Relaxed crystal structures

CaCo2Si3 (Cmcm), relaxed in r2SCAN:
{"group": "Cmcm", "cell": {"a": 9.5, "b": 7.21, "c": 4.968}, "sites": [["Ca", "4c", 0, 0.156, 0.25], ["Co", "8e", 0.3038, 0, 0], ["Si", "4c", 0, 0.5703, 0.25], ["Si", "8g", 0.1953, 0.7806, 0.25]]}

CaCo2Si3 (I4/mmm), relaxed in r2SCAN:
{"group": "I4/mmm", "cell": {"a": 3.9, "c": 23.641}, "sites": [["Ca", "4e", 0, 0, 0.349], ["Co", "4d", 0, 0.5, 0.25], ["Co", "4e", 0, 0, 0.097], ["Si", "4e", 0, 0, 0.1997], ["Si", "8g", 0, 0.5, 0.0499]]}
